Relaxed crystal structures

Sb32O47Te (P1), relaxed in r2SCANh:
{"group": "P1", "cell": {"a": 10.517, "b": 12.732, "c": 10.931, "alpha": 89.94, "beta": 89.73, "gamma": 92.67}, "sites": [["Te", "1a", 0.1903, 0.0564, 0.1559], ["Sb", "1a", 0.9748, 0.1391, 0.0693], ["Sb", "1a", 0.5288, 0.1091, 0.0897], ["Sb", "1a", -0.0069, 0.1224, 0.5953], ["Sb", "1a", 0.5183, 0.1135, 0.5843], ["Sb", "1a", 0.1992, 0.376, 0.0933], ["Sb", "1a", 0.7149, 0.3606, 0.0894], ["Sb", "1a", 0.208, 0.3777, 0.5966], ["Sb", "1a", 0.7106, 0.3657, 0.589], ["Sb", "1a", 0.5016, 0.5986, 0.1572], ["Sb", "1a", 0.984, 0.6397, 0.1571], ["Sb", "1a", 0.4852, 0.6178, 0.6594], ["Sb", "1a", 0.9863, 0.6309, 0.6644], ["Sb", "1a", 0.3229, 0.834, 0.1595], ["Sb", "1a", 0.7802, 0.8718, 0.1627], ["Sb", "1a", 0.3036, 0.8579, 0.6619], ["Sb", "1a", 0.7859, 0.863, 0.6513], ["Sb", "1a", 0.5058, 0.8629, 0.4112], ["Sb", "1a", 0.9827, 0.8901, 0.4039], ["Sb", "1a", 0.4994, 0.8711, 0.9043], ["Sb", "1a", 0.9652, 0.8839, 0.9026], ["Sb", "1a", 0.3064, 0.619, 0.4048], ["Sb", "1a", 0.7936, 0.6369, 0.4123], ["Sb", "1a", 0.2958, 0.6235, 0.9135], ["Sb", "1a", 0.7856, 0.6289, 0.9142], ["Sb", "1a", 0.0134, 0.3969, 0.3441], ["Sb", "1a", 0.524, 0.3603, 0.3421], ["Sb", "1a", 0.0179, 0.3821, 0.8457], ["Sb", "1a", 0.5218, 0.3687, 0.8402], ["Sb", "1a", 0.1983, 0.1722, 0.3769], ["Sb", "1a", 0.7211, 0.1281, 0.3381], ["Sb", "1a", 0.1914, 0.1386, 0.8346], ["Sb", "1a", 0.7133, 0.1312, 0.8321], ["O", "1a", 0.067, 0.2768, 0.0192], ["O", "1a", 0.1079, 0.2736, 0.2772], ["O", "1a", 0.0952, 0.257, 0.525], ["O", "1a", 0.1291, 0.2723, 0.7731], ["O", "1a", 0.6278, 0.2357, 0.0152], ["O", "1a", 0.6312, 0.2481, 0.2661], ["O", "1a", 0.6144, 0.2436, 0.5158], ["O", "1a", 0.6168, 0.2498, 0.766], ["O", "1a", 0.4307, 0.7281, 0.2338], ["O", "1a", 0.4128, 0.735, 0.4833], ["O", "1a", 0.3861, 0.7354, 0.7301], ["O", "1a", 0.4069, 0.7426, 0.9813], ["O", "1a", 0.8912, 0.7608, 0.229], ["O", "1a", 0.8796, 0.7665, 0.4797], ["O", "1a", 0.8901, 0.7551, 0.7283], ["O", "1a", 0.8757, 0.7582, 0.979], ["O", "1a", 0.0533, 0.0766, 0.4325], ["O", "1a", 0.5754, 0.0562, 0.424], ["O", "1a", 0.0236, 0.0906, 0.9022], ["O", "1a", 0.5764, 0.052, 0.9251], ["O", "1a", 0.1613, 0.4494, 0.4391], ["O", "1a", 0.6636, 0.4343, 0.432], ["O", "1a", 0.1589, 0.4522, 0.9377], ["O", "1a", 0.6657, 0.4328, 0.9339], ["O", "1a", 0.4388, 0.5392, 0.3183], ["O", "1a", 0.9388, 0.5783, 0.3223], ["O", "1a", 0.4275, 0.5511, 0.8188], ["O", "1a", 0.9295, 0.5693, 0.8235], ["O", "1a", 0.3642, 0.9109, 0.3155], ["O", "1a", 0.8393, 0.9468, 0.314], ["O", "1a", 0.352, 0.9272, 0.8171], ["O", "1a", 0.8241, 0.9376, 0.8082], ["O", "1a", 0.4542, 0.9248, 0.07], ["O", "1a", 0.9035, 0.9516, 0.0564], ["O", "1a", 0.4477, 0.9267, 0.5703], ["O", "1a", 0.924, 0.95, 0.5669], ["O", "1a", 0.3442, 0.5524, 0.0696], ["O", "1a", 0.8389, 0.568, 0.072], ["O", "1a", 0.3432, 0.5514, 0.5654], ["O", "1a", 0.8435, 0.5691, 0.5674], ["O", "1a", 0.077, 0.4594, 0.1869], ["O", "1a", 0.5689, 0.4223, 0.1765], ["O", "1a", 0.0762, 0.4525, 0.6855], ["O", "1a", 0.5724, 0.4338, 0.6801], ["O", "1a", 0.6747, 0.0551, 0.1817], ["O", "1a", 0.1449, 0.0723, 0.6781], ["O", "1a", 0.6625, 0.0609, 0.6758]]}

PdSb32O47 (P1), relaxed in r2SCANh:
{"group": "P1", "cell": {"a": 10.093, "b": 12.61, "c": 10.879, "alpha": 89.77, "beta": 89.73, "gamma": 90.73}, "sites": [["Pd", "1a", 0.2714, 0.0911, 0.123], ["Sb", "1a", 0.0243, 0.1254, 0.0873], ["Sb", "1a", 0.5341, 0.1286, 0.0878], ["Sb", "1a", 0.0206, 0.1243, 0.5849], ["Sb", "1a", 0.5218, 0.1207, 0.5911], ["Sb", "1a", 0.2136, 0.3737, 0.093], ["Sb", "1a", 0.7256, 0.3782, 0.0891], ["Sb", "1a", 0.2226, 0.3748, 0.5903], ["Sb", "1a", 0.7221, 0.368, 0.5868], ["Sb", "1a", 0.4722, 0.6267, 0.1563], ["Sb", "1a", 0.975, 0.6316, 0.157], ["Sb", "1a", 0.4811, 0.6204, 0.6636], ["Sb", "1a", 0.9825, 0.6225, 0.6636], ["Sb", "1a", 0.2797, 0.872, 0.1694], ["Sb", "1a", 0.7765, 0.8751, 0.1621], ["Sb", "1a", 0.2846, 0.8637, 0.659], ["Sb", "1a", 0.7829, 0.8675, 0.6562], ["Sb", "1a", 0.4901, 0.875, 0.4143], ["Sb", "1a", 0.9823, 0.8776, 0.4067], ["Sb", "1a", 0.476, 0.8609, 0.9086], ["Sb", "1a", 0.9765, 0.8712, 0.9077], ["Sb", "1a", 0.2801, 0.6316, 0.4115], ["Sb", "1a", 0.7788, 0.6334, 0.4123], ["Sb", "1a", 0.27, 0.6172, 0.9106], ["Sb", "1a", 0.773, 0.6271, 0.9094], ["Sb", "1a", 0.0156, 0.3872, 0.3425], ["Sb", "1a", 0.5163, 0.3765, 0.3371], ["Sb", "1a", 0.0235, 0.3666, 0.8435], ["Sb", "1a", 0.5267, 0.3656, 0.8405], ["Sb", "1a", 0.2261, 0.1513, 0.3453], ["Sb", "1a", 0.7206, 0.1359, 0.3425], ["Sb", "1a", 0.2214, 0.1238, 0.8337], ["Sb", "1a", 0.7334, 0.1239, 0.8334], ["O", "1a", 0.0864, 0.269, 0.0163], ["O", "1a", 0.1234, 0.2683, 0.2703], ["O", "1a", 0.1187, 0.2525, 0.5171], ["O", "1a", 0.1396, 0.2559, 0.7688], ["O", "1a", 0.6206, 0.2558, 0.0164], ["O", "1a", 0.6109, 0.2481, 0.2649], ["O", "1a", 0.625, 0.2432, 0.5145], ["O", "1a", 0.6334, 0.2492, 0.7654], ["O", "1a", 0.368, 0.7425, 0.2354], ["O", "1a", 0.3863, 0.751, 0.4868], ["O", "1a", 0.3851, 0.7463, 0.7353], ["O", "1a", 0.3796, 0.7377, 0.9838], ["O", "1a", 0.8715, 0.7502, 0.234], ["O", "1a", 0.8784, 0.7568, 0.483], ["O", "1a", 0.8843, 0.7499, 0.7327], ["O", "1a", 0.8755, 0.7489, 0.9828], ["O", "1a", 0.0761, 0.0673, 0.4212], ["O", "1a", 0.5757, 0.0569, 0.4296], ["O", "1a", 0.0588, 0.0698, 0.9141], ["O", "1a", 0.5861, 0.0613, 0.9305], ["O", "1a", 0.165, 0.4477, 0.4351], ["O", "1a", 0.6669, 0.4371, 0.429], ["O", "1a", 0.1667, 0.445, 0.9315], ["O", "1a", 0.672, 0.4415, 0.9286], ["O", "1a", 0.4233, 0.5587, 0.3196], ["O", "1a", 0.9256, 0.5658, 0.3205], ["O", "1a", 0.4184, 0.552, 0.8197], ["O", "1a", 0.9208, 0.5598, 0.8219], ["O", "1a", 0.3396, 0.9359, 0.3262], ["O", "1a", 0.8341, 0.9431, 0.3186], ["O", "1a", 0.3277, 0.9314, 0.8212], ["O", "1a", 0.8288, 0.937, 0.8169], ["O", "1a", 0.4319, 0.9263, 0.0713], ["O", "1a", 0.9272, 0.9375, 0.0684], ["O", "1a", 0.4358, 0.9376, 0.5757], ["O", "1a", 0.9316, 0.9426, 0.5681], ["O", "1a", 0.324, 0.5534, 0.0713], ["O", "1a", 0.8246, 0.5607, 0.0706], ["O", "1a", 0.3318, 0.5607, 0.57], ["O", "1a", 0.8328, 0.5627, 0.5689], ["O", "1a", 0.0745, 0.4525, 0.1828], ["O", "1a", 0.5752, 0.4416, 0.1784], ["O", "1a", 0.0772, 0.4411, 0.6829], ["O", "1a", 0.575, 0.4344, 0.6789], ["O", "1a", 0.6772, 0.0641, 0.1818], ["O", "1a", 0.1728, 0.0616, 0.6733], ["O", "1a", 0.6737, 0.0575, 0.6775]]}

PtSb32O47 (P1), relaxed in r2SCANh:
{"group": "P1", "cell": {"a": 10.109, "b": 12.585, "c": 10.883, "alpha": 89.64, "beta": 89.57, "gamma": 91.09}, "sites": [["Pt", "1a", 0.2642, 0.1011, 0.1233], ["Sb", "1a", 0.0158, 0.1229, 0.0849], ["Sb", "1a", 0.5229, 0.1114, 0.0843], ["Sb", "1a", 0.0229, 0.1216, 0.587], ["Sb", "1a", 0.5241, 0.1233, 0.595], ["Sb", "1a", 0.2059, 0.3706, 0.0926], ["Sb", "1a", 0.7117, 0.3643, 0.0939], ["Sb", "1a", 0.2261, 0.3785, 0.5899], ["Sb", "1a", 0.7221, 0.3724, 0.5861], ["Sb", "1a", 0.4693, 0.6302, 0.1528], ["Sb", "1a", 0.9802, 0.6261, 0.157], ["Sb", "1a", 0.4815, 0.6175, 0.6638], ["Sb", "1a", 0.9822, 0.6244, 0.6639], ["Sb", "1a", 0.2872, 0.8807, 0.167], ["Sb", "1a", 0.7818, 0.8698, 0.1632], ["Sb", "1a", 0.288, 0.8628, 0.6611], ["Sb", "1a", 0.7854, 0.8687, 0.6541], ["Sb", "1a", 0.4947, 0.8797, 0.416], ["Sb", "1a", 0.9897, 0.8807, 0.4061], ["Sb", "1a", 0.4832, 0.8555, 0.9052], ["Sb", "1a", 0.975, 0.8684, 0.9048], ["Sb", "1a", 0.2821, 0.6367, 0.4092], ["Sb", "1a", 0.7827, 0.6374, 0.4105], ["Sb", "1a", 0.2683, 0.6148, 0.9106], ["Sb", "1a", 0.7722, 0.6211, 0.9146], ["Sb", "1a", 0.0115, 0.39, 0.345], ["Sb", "1a", 0.5115, 0.3831, 0.3392], ["Sb", "1a", 0.0208, 0.365, 0.8414], ["Sb", "1a", 0.5215, 0.3609, 0.8412], ["Sb", "1a", 0.2261, 0.1595, 0.3519], ["Sb", "1a", 0.7161, 0.141, 0.3418], ["Sb", "1a", 0.2184, 0.1225, 0.8376], ["Sb", "1a", 0.7322, 0.1214, 0.8343], ["O", "1a", 0.0706, 0.2718, 0.0184], ["O", "1a", 0.1186, 0.2697, 0.2725], ["O", "1a", 0.132, 0.2472, 0.5177], ["O", "1a", 0.1432, 0.2561, 0.7722], ["O", "1a", 0.6008, 0.2473, 0.0199], ["O", "1a", 0.6122, 0.2566, 0.2682], ["O", "1a", 0.6299, 0.2437, 0.5159], ["O", "1a", 0.6276, 0.2439, 0.7672], ["O", "1a", 0.3621, 0.7429, 0.2335], ["O", "1a", 0.3886, 0.754, 0.4857], ["O", "1a", 0.3884, 0.7445, 0.7347], ["O", "1a", 0.3839, 0.7339, 0.9826], ["O", "1a", 0.8752, 0.7453, 0.2345], ["O", "1a", 0.8847, 0.759, 0.483], ["O", "1a", 0.8878, 0.7531, 0.7321], ["O", "1a", 0.8697, 0.7489, 0.9819], ["O", "1a", 0.0797, 0.067, 0.4221], ["O", "1a", 0.5736, 0.0601, 0.4313], ["O", "1a", 0.0503, 0.0716, 0.9107], ["O", "1a", 0.5843, 0.0529, 0.9272], ["O", "1a", 0.1635, 0.4475, 0.4349], ["O", "1a", 0.6628, 0.4426, 0.4314], ["O", "1a", 0.1613, 0.4452, 0.9319], ["O", "1a", 0.6667, 0.4327, 0.9319], ["O", "1a", 0.4235, 0.5609, 0.3188], ["O", "1a", 0.9292, 0.5644, 0.3232], ["O", "1a", 0.4143, 0.5484, 0.8182], ["O", "1a", 0.9199, 0.5598, 0.8214], ["O", "1a", 0.3464, 0.9395, 0.3256], ["O", "1a", 0.8417, 0.9418, 0.3164], ["O", "1a", 0.3334, 0.928, 0.824], ["O", "1a", 0.8291, 0.9381, 0.8153], ["O", "1a", 0.4505, 0.9194, 0.0726], ["O", "1a", 0.9304, 0.9346, 0.0675], ["O", "1a", 0.4383, 0.939, 0.5781], ["O", "1a", 0.9357, 0.9457, 0.5673], ["O", "1a", 0.3225, 0.5519, 0.0712], ["O", "1a", 0.8299, 0.5562, 0.072], ["O", "1a", 0.3319, 0.5617, 0.5677], ["O", "1a", 0.8321, 0.5659, 0.569], ["O", "1a", 0.0705, 0.4531, 0.184], ["O", "1a", 0.5696, 0.4423, 0.1781], ["O", "1a", 0.0775, 0.4395, 0.6808], ["O", "1a", 0.5731, 0.432, 0.6806], ["O", "1a", 0.6684, 0.0642, 0.1849], ["O", "1a", 0.1724, 0.0587, 0.6769], ["O", "1a", 0.6764, 0.0568, 0.6767]]}

TlSb31O48 (P1), relaxed in r2SCANh:
{"group": "P1", "cell": {"a": 10.051, "b": 12.467, "c": 10.915, "alpha": 90.36, "beta": 89.98, "gamma": 89.03}, "sites": [["Tl", "1a", 0.2224, 0.1087, 0.3283], ["Sb", "1a", 0.0133, 0.1168, 0.0718], ["Sb", "1a", 0.5172, 0.1247, 0.0836], ["Sb", "1a", 0.0217, 0.1277, 0.5901], ["Sb", "1a", 0.52, 0.1327, 0.5885], ["Sb", "1a", 0.2364, 0.3616, 0.0866], ["Sb", "1a", 0.723, 0.3666, 0.0951], ["Sb", "1a", 0.2244, 0.3667, 0.599], ["Sb", "1a", 0.7284, 0.3725, 0.5908], ["Sb", "1a", 0.4811, 0.6313, 0.1654], ["Sb", "1a", 0.9824, 0.6203, 0.1636], ["Sb", "1a", 0.4833, 0.6261, 0.6687], ["Sb", "1a", 0.9806, 0.6206, 0.665], ["Sb", "1a", 0.2717, 0.8742, 0.1485], ["Sb", "1a", 0.7784, 0.8687, 0.1593], ["Sb", "1a", 0.2733, 0.8733, 0.6548], ["Sb", "1a", 0.768, 0.8638, 0.6533], ["Sb", "1a", 0.4728, 0.8766, 0.4066], ["Sb", "1a", 0.979, 0.8773, 0.415], ["Sb", "1a", 0.4725, 0.87, 0.9033], ["Sb", "1a", 0.9653, 0.863, 0.8993], ["Sb", "1a", 0.274, 0.6291, 0.4185], ["Sb", "1a", 0.7797, 0.6272, 0.4111], ["Sb", "1a", 0.2706, 0.6249, 0.9181], ["Sb", "1a", 0.7709, 0.6194, 0.9171], ["Sb", "1a", 0.05, 0.3636, 0.339], ["Sb", "1a", 0.5236, 0.3798, 0.3429], ["Sb", "1a", 0.0252, 0.372, 0.8459], ["Sb", "1a", 0.5279, 0.3684, 0.8437], ["Sb", "1a", 0.7193, 0.1293, 0.3368], ["Sb", "1a", 0.2275, 0.1232, 0.8362], ["Sb", "1a", 0.7266, 0.1173, 0.833], ["O", "1a", 0.1177, 0.2495, 0.0181], ["O", "1a", 0.1989, 0.2675, 0.2722], ["O", "1a", 0.1275, 0.2465, 0.5147], ["O", "1a", 0.1374, 0.256, 0.764], ["O", "1a", 0.6147, 0.2522, 0.0153], ["O", "1a", 0.6256, 0.257, 0.2646], ["O", "1a", 0.6261, 0.2515, 0.5158], ["O", "1a", 0.6264, 0.2463, 0.764], ["O", "1a", 0.3867, 0.7633, 0.2353], ["O", "1a", 0.366, 0.7604, 0.4828], ["O", "1a", 0.386, 0.7578, 0.7331], ["O", "1a", 0.3635, 0.7567, 0.9837], ["O", "1a", 0.8798, 0.746, 0.2335], ["O", "1a", 0.8719, 0.7533, 0.4858], ["O", "1a", 0.8767, 0.7487, 0.7359], ["O", "1a", 0.8693, 0.7472, 0.9846], ["O", "1a", 0.0635, 0.0498, 0.4371], ["O", "1a", 0.5625, 0.0687, 0.4224], ["O", "1a", 0.0627, 0.0646, 0.9068], ["O", "1a", 0.5748, 0.0586, 0.9251], ["O", "1a", 0.1724, 0.4443, 0.4435], ["O", "1a", 0.6748, 0.4424, 0.4335], ["O", "1a", 0.1728, 0.4415, 0.9331], ["O", "1a", 0.6758, 0.4374, 0.9338], ["O", "1a", 0.4276, 0.5679, 0.3257], ["O", "1a", 0.9296, 0.5554, 0.3228], ["O", "1a", 0.4245, 0.5639, 0.8267], ["O", "1a", 0.9224, 0.5565, 0.8237], ["O", "1a", 0.3283, 0.9538, 0.3111], ["O", "1a", 0.8326, 0.9409, 0.316], ["O", "1a", 0.325, 0.9439, 0.8151], ["O", "1a", 0.8123, 0.9347, 0.8164], ["O", "1a", 0.4189, 0.9443, 0.062], ["O", "1a", 0.9193, 0.9393, 0.0601], ["O", "1a", 0.4141, 0.9487, 0.5634], ["O", "1a", 0.9144, 0.94, 0.574], ["O", "1a", 0.3311, 0.5655, 0.0769], ["O", "1a", 0.8325, 0.5543, 0.0736], ["O", "1a", 0.3334, 0.5658, 0.5759], ["O", "1a", 0.8317, 0.5594, 0.5713], ["O", "1a", 0.0973, 0.4386, 0.1839], ["O", "1a", 0.5784, 0.4462, 0.1837], ["O", "1a", 0.0742, 0.4405, 0.6844], ["O", "1a", 0.5809, 0.4408, 0.6852], ["O", "1a", 0.1667, 0.0485, 0.1471], ["O", "1a", 0.6676, 0.0617, 0.1772], ["O", "1a", 0.1758, 0.0617, 0.6743], ["O", "1a", 0.6664, 0.0558, 0.673]]}

Sb32O47Se (P1), relaxed in r2SCANh:
{"group": "P1", "cell": {"a": 10.211, "b": 12.731, "c": 10.908, "alpha": 90.25, "beta": 90.13, "gamma": 90.01}, "sites": [["Se", "1a", 0.0093, 0.2837, 1.0619], ["Sb", "1a", 0.0031, 0.0806, 0.1042], ["Sb", "1a", 0.5157, 0.1208, 0.092], ["Sb", "1a", 0.037, 0.1456, 0.5894], ["Sb", "1a", 0.5365, 0.1335, 0.593], ["Sb", "1a", 0.234, 0.3948, 0.0693], ["Sb", "1a", 0.7065, 0.3642, 0.0983], ["Sb", "1a", 0.2431, 0.3847, 0.5975], ["Sb", "1a", 0.7351, 0.3809, 0.5756], ["Sb", "1a", 0.4762, 0.6122, 0.16], ["Sb", "1a", 0.9778, 0.6214, 0.1569], ["Sb", "1a", 0.4731, 0.6408, 0.6553], ["Sb", "1a", 0.9658, 0.6401, 0.6497], ["Sb", "1a", 0.285, 0.8577, 0.1599], ["Sb", "1a", 0.7766, 0.861, 0.155], ["Sb", "1a", 0.2705, 0.8814, 0.6654], ["Sb", "1a", 0.762, 0.8894, 0.661], ["Sb", "1a", 0.4774, 0.8645, 0.4165], ["Sb", "1a", 0.9729, 0.8784, 0.4153], ["Sb", "1a", 0.4773, 0.8762, 0.9113], ["Sb", "1a", 0.9643, 0.8512, 0.8925], ["Sb", "1a", 0.2734, 0.618, 0.4112], ["Sb", "1a", 0.779, 0.6324, 0.3969], ["Sb", "1a", 0.2767, 0.6367, 0.8993], ["Sb", "1a", 0.7671, 0.6139, 0.9099], ["Sb", "1a", 0.0669, 0.3683, 0.3313], ["Sb", "1a", 0.5122, 0.3694, 0.3445], ["Sb", "1a", 0.0123, 0.3843, 0.8244], ["Sb", "1a", 0.5264, 0.3737, 0.8286], ["Sb", "1a", 0.2421, 0.1221, 0.3387], ["Sb", "1a", 0.7205, 0.1291, 0.3361], ["Sb", "1a", 0.2128, 0.1292, 0.8503], ["Sb", "1a", 0.7195, 0.1304, 0.8518], ["O", "1a", 0.1992, 0.2648, 0.2793], ["O", "1a", 0.1467, 0.26, 0.5255], ["O", "1a", 0.1172, 0.2527, 0.7813], ["O", "1a", 0.6242, 0.2382, 0.019], ["O", "1a", 0.6093, 0.2462, 0.2691], ["O", "1a", 0.6392, 0.2498, 0.5191], ["O", "1a", 0.6161, 0.2428, 0.7689], ["O", "1a", 0.3851, 0.7383, 0.2296], ["O", "1a", 0.3887, 0.7371, 0.4839], ["O", "1a", 0.3624, 0.7528, 0.7319], ["O", "1a", 0.376, 0.7532, 0.9818], ["O", "1a", 0.8629, 0.7366, 0.2268], ["O", "1a", 0.883, 0.7485, 0.4758], ["O", "1a", 0.8732, 0.7636, 0.7254], ["O", "1a", 0.8543, 0.7445, 0.9741], ["O", "1a", 0.0833, 0.0764, 0.4305], ["O", "1a", 0.5873, 0.0596, 0.4376], ["O", "1a", 0.0724, 0.0532, 0.9367], ["O", "1a", 0.5716, 0.0553, 0.9318], ["O", "1a", 0.1949, 0.4477, 0.4368], ["O", "1a", 0.6677, 0.4388, 0.4193], ["O", "1a", 0.1554, 0.4563, 0.9188], ["O", "1a", 0.6695, 0.4293, 0.9329], ["O", "1a", 0.4173, 0.5504, 0.3182], ["O", "1a", 0.9242, 0.5576, 0.3142], ["O", "1a", 0.4238, 0.5686, 0.8142], ["O", "1a", 0.9158, 0.569, 0.8074], ["O", "1a", 0.3304, 0.9224, 0.322], ["O", "1a", 0.8303, 0.9321, 0.3114], ["O", "1a", 0.3288, 0.9439, 0.8235], ["O", "1a", 0.8242, 0.9405, 0.8235], ["O", "1a", 0.4275, 0.9354, 0.074], ["O", "1a", 0.9339, 0.9139, 0.0659], ["O", "1a", 0.4202, 0.9345, 0.5716], ["O", "1a", 0.9082, 0.9483, 0.5652], ["O", "1a", 0.327, 0.5578, 0.0576], ["O", "1a", 0.8382, 0.5501, 0.0617], ["O", "1a", 0.3326, 0.5603, 0.5729], ["O", "1a", 0.8225, 0.567, 0.5607], ["O", "1a", 0.1318, 0.4665, 0.1997], ["O", "1a", 0.5438, 0.4268, 0.1755], ["O", "1a", 0.0892, 0.4468, 0.6727], ["O", "1a", 0.5921, 0.4394, 0.6769], ["O", "1a", 0.1742, 0.0566, 0.1848], ["O", "1a", 0.6614, 0.057, 0.1827], ["O", "1a", 0.173, 0.0678, 0.6864], ["O", "1a", 0.6779, 0.06, 0.687]]}

InSb31O48 (P1), relaxed in r2SCANh:
{"group": "P1", "cell": {"a": 10.057, "b": 12.452, "c": 10.911, "alpha": 90.33, "beta": 89.91, "gamma": 89.08}, "sites": [["In", "1a", 0.2138, 0.1002, 0.3202], ["Sb", "1a", 0.008, 0.1164, 0.0695], ["Sb", "1a", 0.5164, 0.1237, 0.0823], ["Sb", "1a", 0.0227, 0.1269, 0.5878], ["Sb", "1a", 0.5191, 0.1328, 0.5876], ["Sb", "1a", 0.237, 0.358, 0.0889], ["Sb", "1a", 0.7229, 0.3661, 0.0964], ["Sb", "1a", 0.2268, 0.3665, 0.6016], ["Sb", "1a", 0.7284, 0.3722, 0.5928], ["Sb", "1a", 0.4841, 0.6284, 0.1671], ["Sb", "1a", 0.9825, 0.6187, 0.1661], ["Sb", "1a", 0.4836, 0.6259, 0.6696], ["Sb", "1a", 0.9808, 0.6204, 0.6657], ["Sb", "1a", 0.274, 0.8699, 0.1458], ["Sb", "1a", 0.7784, 0.8674, 0.1571], ["Sb", "1a", 0.2722, 0.873, 0.6533], ["Sb", "1a", 0.7683, 0.864, 0.6512], ["Sb", "1a", 0.4702, 0.8776, 0.4045], ["Sb", "1a", 0.977, 0.8753, 0.4122], ["Sb", "1a", 0.4715, 0.869, 0.9008], ["Sb", "1a", 0.9648, 0.8633, 0.8973], ["Sb", "1a", 0.2733, 0.6276, 0.419], ["Sb", "1a", 0.7772, 0.625, 0.4131], ["Sb", "1a", 0.2696, 0.6222, 0.9203], ["Sb", "1a", 0.7705, 0.6194, 0.918], ["Sb", "1a", 0.0566, 0.3557, 0.342], ["Sb", "1a", 0.5249, 0.3782, 0.3453], ["Sb", "1a", 0.0271, 0.3713, 0.8478], ["Sb", "1a", 0.5282, 0.3682, 0.8451], ["Sb", "1a", 0.72, 0.1277, 0.3355], ["Sb", "1a", 0.2273, 0.1219, 0.8359], ["Sb", "1a", 0.7271, 0.1171, 0.8317], ["O", "1a", 0.1162, 0.2487, 0.0181], ["O", "1a", 0.2009, 0.2582, 0.2745], ["O", "1a", 0.1307, 0.2466, 0.5161], ["O", "1a", 0.1379, 0.2556, 0.7647], ["O", "1a", 0.6137, 0.2526, 0.0157], ["O", "1a", 0.6279, 0.2573, 0.2647], ["O", "1a", 0.6243, 0.2531, 0.5158], ["O", "1a", 0.6275, 0.2473, 0.764], ["O", "1a", 0.3889, 0.7625, 0.2342], ["O", "1a", 0.3614, 0.762, 0.481], ["O", "1a", 0.3872, 0.759, 0.7321], ["O", "1a", 0.3601, 0.7577, 0.9832], ["O", "1a", 0.8846, 0.7483, 0.2324], ["O", "1a", 0.8698, 0.7531, 0.4851], ["O", "1a", 0.8776, 0.7498, 0.735], ["O", "1a", 0.8671, 0.7489, 0.984], ["O", "1a", 0.0667, 0.0511, 0.4343], ["O", "1a", 0.5624, 0.0693, 0.4217], ["O", "1a", 0.0618, 0.0637, 0.9058], ["O", "1a", 0.5751, 0.0586, 0.9237], ["O", "1a", 0.177, 0.4415, 0.4439], ["O", "1a", 0.6756, 0.443, 0.4351], ["O", "1a", 0.1751, 0.4405, 0.9354], ["O", "1a", 0.6755, 0.4379, 0.9353], ["O", "1a", 0.4288, 0.5679, 0.3278], ["O", "1a", 0.9272, 0.5556, 0.3244], ["O", "1a", 0.4243, 0.5644, 0.8278], ["O", "1a", 0.923, 0.5576, 0.8251], ["O", "1a", 0.3284, 0.9563, 0.3076], ["O", "1a", 0.8313, 0.941, 0.3142], ["O", "1a", 0.3248, 0.9442, 0.8136], ["O", "1a", 0.8128, 0.9359, 0.814], ["O", "1a", 0.4183, 0.9443, 0.0598], ["O", "1a", 0.917, 0.9408, 0.0576], ["O", "1a", 0.4115, 0.9499, 0.5615], ["O", "1a", 0.9141, 0.9405, 0.5709], ["O", "1a", 0.3334, 0.5643, 0.0785], ["O", "1a", 0.8317, 0.5553, 0.0751], ["O", "1a", 0.3331, 0.5664, 0.5772], ["O", "1a", 0.8307, 0.5594, 0.5736], ["O", "1a", 0.1001, 0.4347, 0.1874], ["O", "1a", 0.5786, 0.4463, 0.1856], ["O", "1a", 0.0763, 0.441, 0.6863], ["O", "1a", 0.5813, 0.4417, 0.6867], ["O", "1a", 0.1584, 0.0482, 0.1486], ["O", "1a", 0.6666, 0.0612, 0.1762], ["O", "1a", 0.1754, 0.0609, 0.6737], ["O", "1a", 0.6663, 0.0566, 0.6715]]}
